Relaxed structures from a DFT study of SiH4 adsorbed on bare InAs(110)

They can include metastable forms and reference structures, such as a clean host or a free molecule. Learned potentials proposed many of the starting structures, and made any amorphous part.

A slab (As30H4In30Si), relaxed in r2SCAN+rVV10 with the first 24 atoms held:
65
Lattice="12.9027 0 0 0 12.1648 0 0 0 26" pbc="T T F"
As 2.15 1.718 5.001
As 6.451 1.719 5
As 10.752 1.718 5.001
As 2.151 7.801 5
As 6.451 7.801 5
As 10.752 7.801 5
In 0 0.429 5.724
In 4.301 0.43 5.723
In 8.601 0.43 5.723
In 0 6.512 5.723
In 4.301 6.512 5.723
In 8.602 6.512 5.723
In 2.15 3.001 7.326
In 6.451 3 7.326
In 10.753 3.001 7.326
In 2.151 9.083 7.326
In 6.451 9.083 7.326
In 10.752 9.083 7.326
As 0 4.536 7.421
As 4.301 4.535 7.42
As 8.602 4.535 7.42
As 0 10.617 7.421
As 4.301 10.618 7.421
As 8.602 10.618 7.421
In 4.301 0.006 9.554
As 10.753 1.548 9.564
As 2.148 1.551 9.562
As 6.454 1.551 9.565
In 4.303 6.078 9.563
In 8.6 6.075 9.566
In 12.9 6.081 9.563
As 2.15 7.628 9.562
As 6.452 7.629 9.563
As 10.749 7.631 9.563
In 0 12.161 9.567
In 8.602 12.162 9.565
As -0.001 4.535 11.704
As 4.305 4.53 11.704
As 8.595 4.533 11.713
As 0.003 10.619 11.714
As 4.3 10.621 11.68
As 8.601 10.618 11.709
In 2.151 3.003 11.798
In 6.449 2.988 11.813
In 10.749 3.003 11.8
In 2.156 9.086 11.792
In 6.447 9.088 11.794
In 10.753 9.088 11.796
In 0 0.437 13.407
In 4.291 0.383 13.436
In 8.597 0.428 13.408
In 4.31 6.508 13.396
In 8.602 6.518 13.4
In 12.897 6.514 13.396
As 2.151 1.728 14.118
As 6.44 1.701 14.135
As 10.748 1.72 14.126
As 2.156 7.789 14.113
As 6.45 7.808 14.124
As 10.753 7.807 14.125
H 4.033 10.781 15.055
H 1.789 10.782 15.955
Si 3.222 10.747 16.318
H 3.573 9.509 17.047
H 3.583 11.947 17.109

A slab (As30H4In30Si), relaxed in r2SCAN+rVV10 with the first 24 atoms held:
65
Lattice="12.9027 0 0 0 12.1648 0 0 0 26" pbc="T T F"
As 2.15 1.718 5.001
As 6.451 1.719 5
As 10.752 1.718 5.001
As 2.151 7.801 5
As 6.451 7.801 5
As 10.752 7.801 5
In 0 0.429 5.724
In 4.301 0.43 5.723
In 8.601 0.43 5.723
In 0 6.512 5.723
In 4.301 6.512 5.723
In 8.602 6.512 5.723
In 2.15 3.001 7.326
In 6.451 3 7.326
In 10.753 3.001 7.326
In 2.151 9.083 7.326
In 6.451 9.083 7.326
In 10.752 9.083 7.326
As 0 4.536 7.421
As 4.301 4.535 7.42
As 8.602 4.535 7.42
As 0 10.617 7.421
As 4.301 10.618 7.421
As 8.602 10.618 7.421
In 4.302 0.012 9.549
In 8.602 -0.001 9.564
As 2.148 1.554 9.565
As 6.455 1.555 9.567
As 10.753 1.551 9.566
In 0 6.076 9.566
In 4.303 6.074 9.566
In 8.603 6.074 9.567
As 2.151 7.625 9.561
As 6.453 7.626 9.562
As 10.753 7.628 9.563
In 0.001 12.163 9.564
As 0.006 4.534 11.711
As 4.304 4.533 11.714
As 8.599 4.535 11.714
As 0.002 10.617 11.706
As 4.303 10.617 11.666
As 8.603 10.618 11.706
In 2.156 2.994 11.813
In 6.452 2.992 11.817
In 10.754 3.006 11.802
In 2.156 9.087 11.789
In 6.449 9.088 11.791
In 10.753 9.086 11.794
In 0.002 0.428 13.406
In 4.303 0.369 13.43
In 8.606 0.428 13.406
In 4.306 6.516 13.403
In 8.605 6.518 13.404
In 12.897 6.517 13.399
As 2.16 1.701 14.128
As 6.447 1.696 14.132
As 10.755 1.719 14.126
As 2.151 7.803 14.117
As 6.453 7.811 14.124
As 10.753 7.811 14.125
H 4.18 10.745 14.994
Si 3.786 10.549 16.428
H 2.335 10.816 16.55
H 4.125 9.157 16.798
H 4.561 11.517 17.24

A slab (As30H4In30Si), relaxed in r2SCAN+rVV10 with the first 24 atoms held:
65
Lattice="12.9027 0 0 0 12.1648 0 0 0 26" pbc="T T F"
As 2.15 1.718 5.001
As 6.451 1.719 5
As 10.752 1.718 5.001
As 2.151 7.801 5
As 6.451 7.801 5
As 10.752 7.801 5
In 0 0.429 5.724
In 4.301 0.43 5.723
In 8.601 0.43 5.723
In 0 6.512 5.723
In 4.301 6.512 5.723
In 8.602 6.512 5.723
In 2.15 3.001 7.326
In 6.451 3 7.326
In 10.753 3.001 7.326
In 2.151 9.083 7.326
In 6.451 9.083 7.326
In 10.752 9.083 7.326
As 0 4.536 7.421
As 4.301 4.535 7.42
As 8.602 4.535 7.42
As 0 10.617 7.421
As 4.301 10.618 7.421
As 8.602 10.618 7.421
As 2.149 1.548 9.563
As 6.452 1.545 9.562
As 10.755 1.548 9.563
In 0 6.08 9.565
In 4.3 6.088 9.553
In 8.601 6.078 9.566
As 2.148 7.634 9.565
As 6.453 7.633 9.562
As 10.752 7.631 9.564
In 0.001 12.158 9.567
In 4.299 12.162 9.564
In 8.604 12.163 9.563
As 0 4.536 11.709
As 4.301 4.539 11.679
As 8.599 4.537 11.713
As 0.006 10.616 11.713
As 4.296 10.613 11.705
As 8.602 10.618 11.704
In 2.155 3.006 11.795
In 6.445 3.005 11.792
In 10.751 3.006 11.796
In 2.152 9.07 11.813
In 6.45 9.086 11.798
In 10.754 9.086 11.8
In 0 0.436 13.401
In 4.291 0.426 13.396
In 8.607 0.431 13.396
In 0.003 6.511 13.408
In 4.31 6.466 13.435
In 8.6 6.519 13.406
As 2.151 1.726 14.125
As 6.446 1.708 14.114
As 10.751 1.725 14.125
As 2.16 7.784 14.135
As 6.45 7.81 14.117
As 10.755 7.802 14.126
H 4.576 4.702 15.052
H 6.815 4.7 15.962
Si 5.381 4.669 16.319
H 5.024 3.432 17.047
H 5.018 5.87 17.107
